Relaxed structures from a DFT study of CH3NH adsorbed on Ni(111)

They can include metastable forms and reference structures, such as a clean host or a free molecule. Learned potentials proposed many of the starting structures, and made any amorphous part.

A slab (CH4NNi64, net moment 39.3 μB), relaxed in rev-vdW-DF2 with the first 32 atoms held:
70
Lattice="9.8909 0 0 -4.9455 8.5658 0 0 0 22.5" pbc="T T F"
Ni 0 0 6
Ni 2.473 0 6
Ni 4.946 0 6
Ni 7.418 0 6
Ni -1.236 2.141 6
Ni 1.236 2.141 6
Ni 3.709 2.141 6
Ni 6.182 2.141 6
Ni -2.473 4.283 6
Ni 0 4.283 6
Ni 2.473 4.283 6
Ni 4.946 4.283 6
Ni -3.709 6.424 6
Ni -1.236 6.424 6
Ni 1.236 6.424 6
Ni 3.709 6.424 6
Ni 0 1.428 8.019
Ni 2.473 1.428 8.019
Ni 4.946 1.428 8.019
Ni 7.418 1.428 8.019
Ni -1.236 3.569 8.019
Ni 1.236 3.569 8.019
Ni 3.709 3.569 8.019
Ni 6.182 3.569 8.019
Ni -2.473 5.71 8.019
Ni 0 5.71 8.019
Ni 2.473 5.71 8.019
Ni 4.946 5.71 8.019
Ni -3.709 7.852 8.019
Ni -1.236 7.852 8.019
Ni 1.236 7.852 8.019
Ni 3.709 7.852 8.019
Ni 3.706 0.716 10.025
Ni 6.182 0.714 10.011
Ni 8.67 0.707 10.037
Ni 7.423 2.847 10.028
Ni 0.006 2.85 10.03
Ni 2.473 2.855 10.036
Ni 4.942 2.857 10.025
Ni -1.23 4.993 10.03
Ni 1.244 4.994 10.03
Ni 6.186 4.99 10.02
Ni -2.465 7.138 10.02
Ni 0.01 7.138 10.028
Ni 2.487 7.128 10.037
Ni 4.945 7.138 10.045
Ni 1.221 0.7 10.065
Ni 3.714 5.017 10.065
Ni 4.94 0.002 12.024
Ni 7.364 0.031 11.968
Ni -1.232 2.148 12.023
Ni 1.238 2.134 12.035
Ni 3.71 2.141 12.029
Ni 6.177 2.145 12.024
Ni -2.456 4.268 12.025
Ni 0.011 4.277 12.031
Ni 2.48 4.285 12.035
Ni 4.958 4.264 12.021
Ni -3.645 6.387 11.989
Ni -1.215 6.418 12.025
Ni 1.233 6.418 12.023
Ni -2.45 8.564 12.021
Ni 3.729 6.424 12.165
Ni -4.934 8.549 12.164
N 4.28 7.522 13.643
H 3.479 7.986 14.089
H 6.037 6.504 14.288
C 5.158 7.016 14.716
H 4.616 6.291 15.347
H -4.371 7.847 15.344

A slab (CH4NNi64, net moment 39.6 μB), relaxed in rev-vdW-DF2 with the first 32 atoms held:
70
Lattice="9.8909 0 0 -4.9455 8.5658 0 0 0 22.5" pbc="T T F"
Ni 0 0 6
Ni 2.473 0 6
Ni 4.946 0 6
Ni 7.418 0 6
Ni -1.236 2.141 6
Ni 1.236 2.141 6
Ni 3.709 2.141 6
Ni 6.182 2.141 6
Ni -2.473 4.283 6
Ni 0 4.283 6
Ni 2.473 4.283 6
Ni 4.946 4.283 6
Ni -3.709 6.424 6
Ni -1.236 6.424 6
Ni 1.236 6.424 6
Ni 3.709 6.424 6
Ni 0 1.428 8.019
Ni 2.473 1.428 8.019
Ni 4.946 1.428 8.019
Ni 7.418 1.428 8.019
Ni -1.236 3.569 8.019
Ni 1.236 3.569 8.019
Ni 3.709 3.569 8.019
Ni 6.182 3.569 8.019
Ni -2.473 5.71 8.019
Ni 0 5.71 8.019
Ni 2.473 5.71 8.019
Ni 4.946 5.71 8.019
Ni -3.709 7.852 8.019
Ni -1.236 7.852 8.019
Ni 1.236 7.852 8.019
Ni 3.709 7.852 8.019
Ni 1.239 0.711 10.031
Ni 3.712 0.71 10.031
Ni 6.187 0.708 10.021
Ni -0.005 2.845 10.037
Ni 2.472 2.855 10.028
Ni 4.946 2.856 10.02
Ni 7.428 2.855 10.046
Ni -1.244 4.989 10.037
Ni 1.244 4.997 10.013
Ni 3.721 4.999 10.025
Ni -2.47 7.133 10.031
Ni 0.004 7.13 10.028
Ni 2.484 7.141 10.026
Ni 4.953 7.138 10.036
Ni 8.661 0.734 10.065
Ni 6.205 4.984 10.066
Ni 0.003 0 12.035
Ni 1.249 2.133 12.024
Ni 3.697 2.135 12.025
Ni 6.127 2.108 11.989
Ni 0.061 4.311 11.969
Ni 2.486 4.284 12.024
Ni 4.931 4.283 12.021
Ni -3.703 6.418 12.035
Ni -1.233 6.429 12.023
Ni 1.248 6.428 12.025
Ni 3.715 6.424 12.03
Ni -0.006 8.549 12.026
Ni 2.47 8.549 12.02
Ni -2.473 8.56 12.031
Ni 8.647 2.14 12.166
Ni 7.415 4.266 12.164
N -1.787 3.243 13.644
H -0.983 3.71 14.084
H 6.345 2.241 14.309
C 7.235 2.742 14.728
H 7.777 2.011 15.35
H 6.89 3.576 15.361
